Relaxed structures from a DFT study of a neutral Ge atom on Ga's site in clean GaN(0001)-2×2 with Ga adatoms

They can include metastable forms and reference structures, such as a clean host or a free molecule. Learned potentials proposed many of the starting structures, and made any amorphous part.

A slab (B3F9Ga62GeH9N60, net moment 1 μB), relaxed in r2SCAN+rVV10 with the first 45 atoms held:
144
Lattice="11.0051 0 0 -5.5026 9.5307 0 0 0 27.5" pbc="T T F"
F 0.544 0.077 6
F 2.546 1.078 6
F 7.915 2.021 6
F 6.047 3.254 6
F 8.049 4.255 6
F 2.412 5.198 6
F 0.545 6.431 6
F 2.546 7.432 6
F -3.091 8.375 6
B 1.834 0 6.457
B 7.337 3.177 6.457
B 1.834 6.354 6.457
H 7.337 0 6.987
H -0.917 1.588 6.987
H 4.586 1.588 6.987
H 1.834 3.177 6.987
H -0.917 4.765 6.987
H 4.585 4.765 6.987
H -3.668 6.354 6.987
H -0.917 7.942 6.987
H 4.585 7.942 6.987
N 1.834 0 7.997
N 7.337 0 7.997
N -0.917 1.588 7.997
N 4.586 1.588 7.997
N 1.834 3.177 7.997
N 7.337 3.177 7.997
N -0.917 4.765 7.997
N 4.585 4.765 7.997
N -3.668 6.354 7.997
N 1.834 6.354 7.997
N -0.917 7.942 7.997
N 4.585 7.942 7.997
Ga 3.668 0 8.635
Ga 9.171 0 8.635
Ga 0.917 1.588 8.635
Ga 6.42 1.588 8.635
Ga -1.834 3.177 8.635
Ga 3.668 3.177 8.635
Ga 0.917 4.765 8.635
Ga 6.42 4.765 8.635
Ga -1.834 6.354 8.635
Ga 3.668 6.354 8.635
Ga -4.585 7.942 8.635
Ga 0.917 7.942 8.635
N 9.172 0.001 10.571
N 0.912 1.594 10.574
N 6.418 1.583 10.579
N -1.827 3.177 10.579
N 3.667 3.179 10.571
N 0.914 4.761 10.579
N 6.417 4.772 10.574
N -1.835 6.353 10.571
N 3.674 6.355 10.579
N 0.914 7.947 10.574
N 6.417 7.935 10.579
N -1.829 9.529 10.579
Ga 1.83 0.002 11.211
Ga -0.914 1.59 11.233
Ga 4.586 1.587 11.227
Ga 1.829 3.175 11.228
Ga 7.337 3.181 11.211
Ga -0.916 4.764 11.232
Ga 4.59 4.769 11.228
Ga 1.833 6.356 11.216
Ga 7.334 6.352 11.233
Ga -0.913 7.941 11.228
Ga 4.586 7.941 11.232
Ga 1.833 9.526 11.228
N 1.826 0.006 13.158
N -0.913 1.588 13.175
N 4.585 1.59 13.167
N 1.827 3.172 13.167
N 7.336 3.187 13.158
N -0.918 4.767 13.173
N 4.593 4.769 13.167
N 7.335 6.35 13.175
N 1.832 6.358 13.166
N -0.909 7.937 13.167
N 4.585 7.944 13.173
N 1.835 9.521 13.167
Ga 9.169 0.002 13.817
Ga 0.918 1.587 13.84
Ga 6.431 1.59 13.792
Ga 3.663 3.186 13.797
Ga 9.167 3.176 13.812
Ga 0.92 4.766 13.812
Ga 6.421 4.764 13.84
Ga -1.835 6.356 13.817
Ga 3.666 6.352 13.812
Ga -4.582 7.945 13.812
Ga 0.918 7.941 13.84
Ga -1.841 9.522 13.792
N 6.439 1.589 15.722
N 3.659 3.193 15.725
N 9.165 3.173 15.749
N 0.924 4.764 15.749
N 3.666 6.348 15.749
N -4.579 7.945 15.749
N -1.844 9.515 15.722
N 9.166 0.005 15.752
N 0.918 1.588 15.81
N 6.419 4.764 15.81
N -1.836 6.361 15.752
N 0.917 7.943 15.81
Ga 4.586 1.588 16.313
Ga 7.348 0.03 16.421
Ga 10.057 1.589 16.418
Ga 7.349 3.148 16.422
Ga 1.853 3.203 16.421
Ga -0.917 4.765 16.396
Ga 4.554 4.762 16.421
Ga 1.85 6.327 16.419
Ga -3.653 6.381 16.418
Ga -0.949 7.947 16.421
Ga 4.586 7.942 16.396
Ga -3.649 9.506 16.422
N 4.586 1.588 18.167
N -0.917 4.765 18.265
N 4.586 7.942 18.265
N 7.338 0.035 18.401
N 10.058 1.589 18.39
N 7.338 3.142 18.401
N 1.864 3.196 18.401
N 4.554 4.75 18.401
N 1.849 6.328 18.391
N -3.654 6.38 18.391
N -0.948 7.959 18.401
N -3.639 9.512 18.401
Ga 0.916 1.589 18.705
Ga 6.42 4.767 18.705
Ga 0.918 7.942 18.705
Ga 3.719 0.087 19.117
Ga 6.319 1.589 19.117
Ga 3.719 3.09 19.116
Ga -1.827 3.199 19.144
Ga 0.895 4.761 19.144
Ga -1.819 6.337 19.144
Ga 3.684 6.371 19.144
Ga 6.397 7.947 19.145
Ga 3.676 9.509 19.144
Ga -0.917 4.766 20.795
Ga 4.585 7.942 20.795
Ge 4.585 1.589 20.947

A slab (B3F9Ga62GeH9N60), relaxed in r2SCAN+rVV10 with the first 45 atoms held:
144
Lattice="11.0051 0 0 -5.5026 9.5307 0 0 0 27.5" pbc="T T F"
F 0.544 0.077 6
F 2.546 1.078 6
F 7.915 2.021 6
F 6.047 3.254 6
F 8.049 4.255 6
F 2.412 5.198 6
F 0.545 6.431 6
F 2.546 7.432 6
F -3.091 8.375 6
B 1.834 0 6.457
B 7.337 3.177 6.457
B 1.834 6.354 6.457
H 7.337 0 6.987
H -0.917 1.588 6.987
H 4.586 1.588 6.987
H 1.834 3.177 6.987
H -0.917 4.765 6.987
H 4.585 4.765 6.987
H -3.668 6.354 6.987
H -0.917 7.942 6.987
H 4.585 7.942 6.987
N 1.834 0 7.997
N 7.337 0 7.997
N -0.917 1.588 7.997
N 4.586 1.588 7.997
N 1.834 3.177 7.997
N 7.337 3.177 7.997
N -0.917 4.765 7.997
N 4.585 4.765 7.997
N -3.668 6.354 7.997
N 1.834 6.354 7.997
N -0.917 7.942 7.997
N 4.585 7.942 7.997
Ga 3.668 0 8.635
Ga 9.171 0 8.635
Ga 0.917 1.588 8.635
Ga 6.42 1.588 8.635
Ga -1.834 3.177 8.635
Ga 3.668 3.177 8.635
Ga 0.917 4.765 8.635
Ga 6.42 4.765 8.635
Ga -1.834 6.354 8.635
Ga 3.668 6.354 8.635
Ga -4.585 7.942 8.635
Ga 0.917 7.942 8.635
N 3.674 -0.001 10.579
N 9.171 0.001 10.571
N 0.913 1.594 10.575
N 6.418 1.583 10.579
N -1.828 3.177 10.58
N 3.668 3.178 10.571
N 0.914 4.76 10.579
N 6.417 4.771 10.575
N -1.834 6.354 10.571
N 3.674 6.354 10.579
N 0.914 7.948 10.576
N 6.417 7.937 10.579
Ga 1.833 0.002 11.214
Ga -0.914 1.59 11.231
Ga 4.587 1.587 11.227
Ga 1.83 3.175 11.228
Ga 7.336 3.179 11.214
Ga -0.916 4.765 11.229
Ga 4.589 4.768 11.228
Ga 1.833 6.356 11.214
Ga 7.334 6.352 11.23
Ga -0.914 7.943 11.23
Ga 4.586 7.941 11.23
Ga 1.832 9.528 11.23
N 1.831 0.005 13.164
N -0.913 1.587 13.173
N 4.586 1.588 13.168
N 1.831 3.172 13.17
N 7.334 3.182 13.164
N -0.917 4.767 13.17
N 4.591 4.766 13.17
N 7.336 6.349 13.172
N 1.831 6.359 13.164
N -0.912 7.941 13.173
N 4.584 7.943 13.17
N 1.833 9.526 13.172
Ga 9.169 0.001 13.814
Ga 0.917 1.588 13.835
Ga 6.423 1.59 13.807
Ga 3.667 3.179 13.801
Ga 9.169 3.176 13.808
Ga 0.92 4.767 13.809
Ga 6.421 4.765 13.835
Ga -1.835 6.356 13.814
Ga 3.665 6.352 13.809
Ga -4.583 7.943 13.808
Ga 0.918 7.941 13.837
Ga -1.837 9.528 13.806
N 6.423 1.589 15.748
N 3.666 3.18 15.737
N 9.168 3.173 15.745
N 0.925 4.764 15.749
N 3.666 6.346 15.748
N -4.581 7.943 15.745
N -1.837 9.528 15.747
N 9.168 0.004 15.752
N 0.918 1.591 15.807
N 6.418 4.767 15.806
N -1.836 6.358 15.751
N 0.918 7.942 15.805
Ga 7.351 0.026 16.417
Ga 4.583 1.592 16.38
Ga 10.056 1.59 16.415
Ga 1.856 3.202 16.404
Ga 7.353 3.152 16.412
Ga -0.915 4.765 16.399
Ga 4.553 4.76 16.404
Ga 1.849 6.329 16.418
Ga -3.653 6.382 16.414
Ga -0.946 7.944 16.416
Ga 4.585 7.94 16.399
Ga -3.655 9.504 16.412
N 4.553 1.645 18.274
N -0.902 4.762 18.273
N 4.58 7.926 18.273
N 7.336 0.039 18.395
N 10.06 1.59 18.39
N 1.902 3.194 18.395
N 7.353 3.158 18.387
N 4.536 4.715 18.395
N 1.847 6.33 18.391
N -3.657 6.379 18.388
N -0.951 7.962 18.394
N -3.66 9.506 18.387
Ga 0.914 1.587 18.694
Ga 6.421 4.767 18.693
Ga 0.914 7.945 18.703
Ga 3.659 0.035 19.152
Ga 6.391 1.614 19.152
Ge 3.7 3.122 19.203
Ga -1.818 3.201 19.152
Ga 0.898 4.772 19.165
Ga -1.817 6.335 19.151
Ga 3.67 6.372 19.165
Ga 6.389 7.939 19.152
Ga 3.675 9.504 19.151
Ga -0.921 4.764 20.824
Ga 4.589 7.943 20.823
Ga 4.654 1.465 20.985

A slab (B3F9Ga62GeH9N60, net moment 1 μB), relaxed in r2SCAN+rVV10 with the first 45 atoms held:
144
Lattice="11.0051 0 0 -5.5026 9.5307 0 0 0 27.5" pbc="T T F"
F 0.544 0.077 6
F 2.546 1.078 6
F 7.915 2.021 6
F 6.047 3.254 6
F 8.049 4.255 6
F 2.412 5.198 6
F 0.545 6.431 6
F 2.546 7.432 6
F -3.091 8.375 6
B 1.834 0 6.457
B 7.337 3.177 6.457
B 1.834 6.354 6.457
H 7.337 0 6.987
H -0.917 1.588 6.987
H 4.586 1.588 6.987
H 1.834 3.177 6.987
H -0.917 4.765 6.987
H 4.585 4.765 6.987
H -3.668 6.354 6.987
H -0.917 7.942 6.987
H 4.585 7.942 6.987
N 1.834 0 7.997
N 7.337 0 7.997
N -0.917 1.588 7.997
N 4.586 1.588 7.997
N 1.834 3.177 7.997
N 7.337 3.177 7.997
N -0.917 4.765 7.997
N 4.585 4.765 7.997
N -3.668 6.354 7.997
N 1.834 6.354 7.997
N -0.917 7.942 7.997
N 4.585 7.942 7.997
Ga 3.668 0 8.635
Ga 9.171 0 8.635
Ga 0.917 1.588 8.635
Ga 6.42 1.588 8.635
Ga -1.834 3.177 8.635
Ga 3.668 3.177 8.635
Ga 0.917 4.765 8.635
Ga 6.42 4.765 8.635
Ga -1.834 6.354 8.635
Ga 3.668 6.354 8.635
Ga -4.585 7.942 8.635
Ga 0.917 7.942 8.635
N 9.171 0.001 10.571
N 0.913 1.594 10.575
N 6.418 1.583 10.579
N -1.827 3.177 10.579
N 3.668 3.178 10.571
N 0.914 4.761 10.579
N 6.417 4.771 10.575
N -1.835 6.354 10.571
N 3.674 6.355 10.579
N 0.914 7.948 10.575
N 6.417 7.936 10.579
N -1.828 9.529 10.579
Ga 1.832 0.002 11.213
Ga -0.914 1.59 11.231
Ga 4.587 1.586 11.226
Ga 1.829 3.174 11.227
Ga 7.336 3.18 11.213
Ga -0.916 4.764 11.231
Ga 4.59 4.769 11.227
Ga 1.833 6.356 11.215
Ga 7.334 6.351 11.231
Ga -0.913 7.943 11.23
Ga 4.586 7.941 11.231
Ga 1.832 9.527 11.23
N 1.83 0.006 13.162
N -0.912 1.587 13.173
N 4.585 1.589 13.165
N 1.829 3.171 13.167
N 7.334 3.184 13.162
N -0.918 4.767 13.171
N 4.593 4.767 13.167
N 7.335 6.349 13.173
N 1.831 6.359 13.164
N -0.911 7.94 13.17
N 4.584 7.944 13.171
N 1.833 9.524 13.17
Ga 9.169 0.002 13.815
Ga 0.918 1.587 13.837
Ga 6.425 1.59 13.802
Ga 3.666 3.181 13.794
Ga 9.167 3.175 13.809
Ga 0.921 4.767 13.808
Ga 6.421 4.764 13.837
Ga -1.835 6.357 13.815
Ga 3.666 6.351 13.808
Ga -4.582 7.944 13.809
Ga 0.918 7.941 13.838
Ga -1.838 9.527 13.802
N 6.426 1.589 15.737
N 3.663 3.187 15.722
N 9.166 3.172 15.746
N 0.925 4.763 15.747
N 3.666 6.346 15.747
N -4.579 7.944 15.746
N -1.837 9.526 15.737
N 9.166 0.005 15.751
N 0.919 1.589 15.808
N 6.418 4.764 15.808
N -1.836 6.36 15.751
N 0.917 7.942 15.806
Ga 7.347 0.03 16.42
Ga 4.581 1.596 16.363
Ga 10.058 1.589 16.414
Ga 7.35 3.146 16.419
Ga 1.859 3.202 16.406
Ga -0.916 4.765 16.392
Ga 4.551 4.756 16.406
Ga 1.849 6.328 16.416
Ga -3.654 6.38 16.414
Ga -0.949 7.948 16.42
Ga 4.585 7.941 16.392
Ga -3.648 9.504 16.419
N 4.551 1.648 18.233
N -0.903 4.761 18.262
N 4.582 7.928 18.262
N 7.332 0.041 18.394
N 10.064 1.589 18.388
N 7.346 3.147 18.391
N 1.903 3.192 18.392
N 4.537 4.713 18.392
N 1.849 6.329 18.387
N -3.657 6.375 18.389
N -0.95 7.966 18.394
N -3.647 9.507 18.391
Ga 0.921 1.585 18.694
Ga 6.42 4.76 18.694
Ga 0.915 7.946 18.699
Ga -1.824 3.199 19.139
Ga 0.902 4.765 19.15
Ga -1.812 6.339 19.138
Ga 3.676 6.366 19.15
Ga 6.396 7.945 19.139
Ga 3.67 9.505 19.138
Ga 3.69 0.071 19.183
Ga 6.347 1.605 19.183
Ge 3.718 3.091 19.216
Ga -0.919 4.762 20.792
Ga 4.589 7.942 20.792
Ga 4.668 1.445 21.112

A slab (B3F9Ga62GeH9N60, net moment 1 μB), relaxed in r2SCAN+rVV10 with the first 45 atoms held:
144
Lattice="11.0051 0 0 -5.5026 9.5307 0 0 0 27.5" pbc="T T F"
F 0.544 0.077 6
F 2.546 1.078 6
F 7.915 2.021 6
F 6.047 3.254 6
F 8.049 4.255 6
F 2.412 5.198 6
F 0.545 6.431 6
F 2.546 7.432 6
F -3.091 8.375 6
B 1.834 0 6.457
B 7.337 3.177 6.457
B 1.834 6.354 6.457
H 7.337 0 6.987
H -0.917 1.588 6.987
H 4.586 1.588 6.987
H 1.834 3.177 6.987
H -0.917 4.765 6.987
H 4.585 4.765 6.987
H -3.668 6.354 6.987
H -0.917 7.942 6.987
H 4.585 7.942 6.987
N 1.834 0 7.997
N 7.337 0 7.997
N -0.917 1.588 7.997
N 4.586 1.588 7.997
N 1.834 3.177 7.997
N 7.337 3.177 7.997
N -0.917 4.765 7.997
N 4.585 4.765 7.997
N -3.668 6.354 7.997
N 1.834 6.354 7.997
N -0.917 7.942 7.997
N 4.585 7.942 7.997
Ga 3.668 0 8.635
Ga 9.171 0 8.635
Ga 0.917 1.588 8.635
Ga 6.42 1.588 8.635
Ga -1.834 3.177 8.635
Ga 3.668 3.177 8.635
Ga 0.917 4.765 8.635
Ga 6.42 4.765 8.635
Ga -1.834 6.354 8.635
Ga 3.668 6.354 8.635
Ga -4.585 7.942 8.635
Ga 0.917 7.942 8.635
N 3.676 0 10.578
N 9.17 -0.001 10.57
N 0.914 1.594 10.574
N 6.418 1.583 10.58
N -1.829 3.178 10.578
N 3.67 3.178 10.57
N 0.914 4.761 10.578
N 6.416 4.771 10.576
N -1.835 6.355 10.572
N 3.674 6.353 10.58
N 0.914 7.948 10.576
N 6.417 7.935 10.578
Ga 1.834 0.001 11.209
Ga -0.916 1.59 11.225
Ga 4.586 1.587 11.23
Ga 1.832 3.176 11.225
Ga 7.336 3.18 11.215
Ga -0.916 4.764 11.23
Ga 4.589 4.766 11.231
Ga 1.832 6.356 11.215
Ga 7.333 6.351 11.231
Ga -0.914 7.944 11.231
Ga 4.586 7.941 11.23
Ga 1.832 9.528 11.231
N 1.833 0.003 13.153
N -0.915 1.587 13.162
N 4.583 1.59 13.171
N 1.834 3.174 13.162
N 7.334 3.183 13.165
N -0.917 4.765 13.171
N 4.591 4.763 13.174
N 7.334 6.349 13.174
N 1.83 6.359 13.165
N -0.912 7.942 13.174
N 4.585 7.945 13.17
N 1.833 9.525 13.174
Ga 9.172 0.005 13.814
Ga 0.918 1.587 13.814
Ga 6.422 1.59 13.806
Ga 3.663 3.179 13.814
Ga 9.17 3.172 13.809
Ga 0.922 4.763 13.809
Ga 6.42 4.764 13.838
Ga -1.835 6.355 13.811
Ga 3.666 6.353 13.806
Ga -4.581 7.948 13.809
Ga 0.918 7.941 13.838
Ga -1.841 9.529 13.809
N 9.175 0.012 15.75
N 6.425 1.589 15.743
N 3.656 3.18 15.75
N 9.175 3.165 15.747
N 0.926 4.756 15.747
N 3.665 6.35 15.743
N -1.837 6.358 15.746
N -4.577 7.952 15.747
N -1.847 9.529 15.747
N 0.917 1.588 15.758
N 6.42 4.765 15.809
N 0.917 7.942 15.809
Ga 1.829 0.008 16.421
Ga 7.357 0.029 16.409
Ga -0.908 1.589 16.42
Ga 4.583 1.588 16.384
Ga 7.358 3.148 16.409
Ga 1.829 3.169 16.42
Ga -0.916 4.763 16.384
Ga 4.549 4.762 16.409
Ga 1.849 6.321 16.409
Ga -3.654 6.387 16.409
Ga -0.953 7.947 16.409
Ga 4.587 7.944 16.384
N 4.587 1.588 18.257
N -0.918 4.766 18.257
N 4.585 7.941 18.257
N 1.815 0.034 18.376
N 7.357 0.028 18.385
N -0.878 1.589 18.376
N 1.814 3.143 18.376
N 7.357 3.149 18.385
N 4.551 4.762 18.385
N 1.848 6.322 18.385
N -3.655 6.386 18.385
N -0.952 7.946 18.385
Ga 6.42 4.766 18.692
Ga 0.917 7.942 18.692
Ga 3.669 0.028 19.128
Ge 0.917 1.589 19.102
Ga 6.387 1.589 19.132
Ga 3.669 3.149 19.127
Ga -1.81 3.191 19.128
Ga 0.892 4.752 19.128
Ga -1.818 6.326 19.132
Ga 3.684 6.382 19.133
Ga 6.395 7.956 19.128
Ga 3.693 9.516 19.127
Ga 4.563 1.589 20.789
Ga -0.906 4.746 20.789
Ga 4.596 7.962 20.789

A slab (B3F9Ga62GeH9N60), relaxed in r2SCAN+rVV10 with the first 45 atoms held:
144
Lattice="11.0051 0 0 -5.5026 9.5307 0 0 0 27.5" pbc="T T F"
F 0.544 0.077 6
F 2.546 1.078 6
F 7.915 2.021 6
F 6.047 3.254 6
F 8.049 4.255 6
F 2.412 5.198 6
F 0.545 6.431 6
F 2.546 7.432 6
F -3.091 8.375 6
B 1.834 0 6.457
B 7.337 3.177 6.457
B 1.834 6.354 6.457
H 7.337 0 6.987
H -0.917 1.588 6.987
H 4.586 1.588 6.987
H 1.834 3.177 6.987
H -0.917 4.765 6.987
H 4.585 4.765 6.987
H -3.668 6.354 6.987
H -0.917 7.942 6.987
H 4.585 7.942 6.987
N 1.834 0 7.997
N 7.337 0 7.997
N -0.917 1.588 7.997
N 4.586 1.588 7.997
N 1.834 3.177 7.997
N 7.337 3.177 7.997
N -0.917 4.765 7.997
N 4.585 4.765 7.997
N -3.668 6.354 7.997
N 1.834 6.354 7.997
N -0.917 7.942 7.997
N 4.585 7.942 7.997
Ga 3.668 0 8.635
Ga 9.171 0 8.635
Ga 0.917 1.588 8.635
Ga 6.42 1.588 8.635
Ga -1.834 3.177 8.635
Ga 3.668 3.177 8.635
Ga 0.917 4.765 8.635
Ga 6.42 4.765 8.635
Ga -1.834 6.354 8.635
Ga 3.668 6.354 8.635
Ga -4.585 7.942 8.635
Ga 0.917 7.942 8.635
N 9.17 0 10.571
N 0.914 1.594 10.577
N 6.418 1.583 10.578
N -1.828 3.177 10.579
N 3.668 3.178 10.57
N 0.915 4.759 10.579
N 6.416 4.77 10.577
N -1.834 6.354 10.571
N 3.675 6.353 10.579
N 0.913 7.948 10.576
N 6.417 7.937 10.579
N -1.828 9.529 10.579
Ga 1.832 0.002 11.215
Ga -0.914 1.59 11.231
Ga 4.587 1.588 11.219
Ga 1.831 3.175 11.231
Ga 7.336 3.18 11.215
Ga -0.916 4.764 11.231
Ga 4.589 4.767 11.231
Ga 1.833 6.356 11.215
Ga 7.334 6.352 11.231
Ga -0.914 7.943 11.231
Ga 4.586 7.941 11.231
Ga 1.832 9.528 11.231
N 1.834 0.005 13.168
N -0.912 1.588 13.171
N 4.585 1.59 13.161
N 1.836 3.172 13.176
N 7.332 3.179 13.168
N -0.918 4.767 13.172
N 4.589 4.761 13.177
N 7.335 6.349 13.171
N 1.831 6.359 13.163
N -0.913 7.945 13.176
N 4.585 7.944 13.172
N 1.831 9.529 13.176
Ga 3.668 0.002 13.793
Ga 9.171 0.003 13.817
Ga 0.916 1.587 13.839
Ga 6.418 1.59 13.793
Ga 3.669 3.175 13.798
Ga 9.169 3.174 13.811
Ga 0.92 4.768 13.812
Ga 6.422 4.766 13.839
Ga -1.837 6.355 13.817
Ga 3.664 6.353 13.812
Ga -4.582 7.942 13.812
Ga 0.919 7.939 13.839
N 9.157 3.167 15.746
N 0.932 4.759 15.747
N 3.666 6.338 15.747
N -4.571 7.949 15.747
N 3.695 0.047 15.758
N 9.158 0.009 15.75
N 0.916 1.589 15.802
N 6.365 1.589 15.759
N 3.695 3.13 15.761
N 6.421 4.766 15.802
N -1.836 6.369 15.75
N 0.918 7.941 15.802
Ga 7.352 0.01 16.437
Ge 4.585 1.588 16.411
Ga 10.055 1.589 16.433
Ga 1.834 3.196 16.436
Ga 7.353 3.167 16.436
Ga -0.917 4.765 16.407
Ga 4.569 4.775 16.436
Ga 1.851 6.326 16.433
Ga -3.652 6.383 16.433
Ga -0.933 7.934 16.436
Ga 4.585 7.942 16.407
Ga -3.668 9.512 16.436
N 4.585 1.588 18.21
N -0.917 4.765 18.276
N 4.585 7.941 18.276
N 7.35 0.025 18.394
N 10.059 1.588 18.397
N 1.849 3.201 18.394
N 7.35 3.151 18.394
N 4.557 4.764 18.394
N 1.848 6.329 18.397
N -3.654 6.379 18.397
N -0.945 7.944 18.394
N -3.653 9.507 18.394
Ga 0.914 1.588 18.734
Ga 6.421 4.767 18.733
Ga 0.918 7.939 18.734
Ga 3.673 0.008 19.169
Ga 6.408 1.588 19.168
Ga -1.817 3.2 19.166
Ga 3.674 3.167 19.167
Ga 0.887 4.767 19.166
Ga -1.821 6.326 19.164
Ga 3.681 6.38 19.166
Ga 6.389 7.939 19.165
Ga 3.686 9.505 19.164
Ga 4.585 1.589 20.829
Ga -0.917 4.767 20.847
Ga 4.586 7.943 20.847

A slab (B3F9Ga62GeH9N60), relaxed in r2SCAN+rVV10 with the first 45 atoms held:
144
Lattice="11.0051 0 0 -5.5026 9.5307 0 0 0 27.5" pbc="T T F"
F 0.544 0.077 6
F 2.546 1.078 6
F 7.915 2.021 6
F 6.047 3.254 6
F 8.049 4.255 6
F 2.412 5.198 6
F 0.545 6.431 6
F 2.546 7.432 6
F -3.091 8.375 6
B 1.834 0 6.457
B 7.337 3.177 6.457
B 1.834 6.354 6.457
H 7.337 0 6.987
H -0.917 1.588 6.987
H 4.586 1.588 6.987
H 1.834 3.177 6.987
H -0.917 4.765 6.987
H 4.585 4.765 6.987
H -3.668 6.354 6.987
H -0.917 7.942 6.987
H 4.585 7.942 6.987
N 1.834 0 7.997
N 7.337 0 7.997
N -0.917 1.588 7.997
N 4.586 1.588 7.997
N 1.834 3.177 7.997
N 7.337 3.177 7.997
N -0.917 4.765 7.997
N 4.585 4.765 7.997
N -3.668 6.354 7.997
N 1.834 6.354 7.997
N -0.917 7.942 7.997
N 4.585 7.942 7.997
Ga 3.668 0 8.635
Ga 9.171 0 8.635
Ga 0.917 1.588 8.635
Ga 6.42 1.588 8.635
Ga -1.834 3.177 8.635
Ga 3.668 3.177 8.635
Ga 0.917 4.765 8.635
Ga 6.42 4.765 8.635
Ga -1.834 6.354 8.635
Ga 3.668 6.354 8.635
Ga -4.585 7.942 8.635
Ga 0.917 7.942 8.635
N 3.675 0 10.58
N 9.17 0.001 10.571
N 0.913 1.593 10.576
N 6.417 1.582 10.579
N -1.828 3.177 10.58
N 3.669 3.178 10.571
N 0.914 4.761 10.579
N 6.416 4.771 10.576
N -1.835 6.354 10.571
N 3.675 6.354 10.58
N 0.914 7.948 10.576
N 6.417 7.936 10.578
Ga 1.834 0 11.213
Ga -0.916 1.589 11.23
Ga 4.587 1.587 11.23
Ga 1.831 3.175 11.219
Ga 7.334 3.179 11.216
Ga -0.918 4.765 11.23
Ga 4.589 4.768 11.231
Ga 1.833 6.357 11.215
Ga 7.334 6.352 11.233
Ga -0.914 7.943 11.231
Ga 4.587 7.942 11.231
Ga 1.832 9.528 11.232
N 1.831 0.005 13.165
N -0.912 1.588 13.174
N 4.583 1.592 13.174
N 1.833 3.173 13.164
N 7.334 3.182 13.163
N -0.915 4.766 13.175
N 4.589 4.763 13.177
N 7.335 6.35 13.174
N 1.831 6.357 13.168
N -0.912 7.942 13.172
N 4.585 7.944 13.171
N 1.833 9.526 13.174
Ga 9.169 0.001 13.82
Ga 0.918 1.588 13.811
Ga 6.424 1.59 13.813
Ga 3.664 3.179 13.796
Ga 9.165 3.175 13.812
Ga 0.922 4.765 13.791
Ga 6.422 4.764 13.841
Ga -1.836 6.358 13.818
Ga 3.667 6.355 13.814
Ga -4.583 7.943 13.815
Ga 0.917 7.942 13.841
Ga -1.836 9.526 13.812
N 6.416 1.592 15.749
N 9.165 3.172 15.747
N 3.666 6.352 15.748
N -1.836 9.523 15.747
N 9.176 0.013 15.754
N 0.946 1.638 15.803
N 3.609 3.184 15.76
N 0.953 4.718 15.757
N 6.409 4.763 15.804
N -1.83 6.352 15.752
N 0.921 7.933 15.804
N -4.577 7.954 15.751
Ga 7.351 0.027 16.433
Ga 4.588 1.569 16.416
Ga 10.047 1.598 16.441
Ge 1.844 3.196 16.407
Ga 7.345 3.153 16.433
Ga -0.935 4.758 16.417
Ga 4.559 4.784 16.439
Ga 1.863 6.341 16.44
Ga -3.654 6.38 16.433
Ga -0.942 7.938 16.433
Ga 4.589 7.948 16.416
Ga -3.64 9.499 16.441
N 4.582 1.59 18.278
N 1.844 3.196 18.288
N -0.914 4.763 18.278
N 4.584 7.94 18.282
N 7.347 0.03 18.402
N 10.061 1.588 18.397
N 7.351 3.153 18.4
N 4.556 4.765 18.397
N 1.848 6.328 18.398
N -3.648 6.378 18.401
N -0.945 7.943 18.399
N -3.655 9.507 18.398
Ga 6.421 4.766 18.734
Ga 0.917 7.944 18.734
Ga 0.909 1.574 18.761
Ga 3.678 0.019 19.169
Ga 6.384 1.596 19.167
Ga -1.823 3.195 19.168
Ga 3.683 3.155 19.157
Ga 0.891 4.766 19.16
Ga -1.81 6.327 19.165
Ga 3.682 6.377 19.178
Ga 6.391 7.937 19.17
Ga 3.678 9.504 19.168
Ga 4.561 1.584 20.855
Ga -0.912 4.742 20.855
Ga 4.589 7.95 20.852
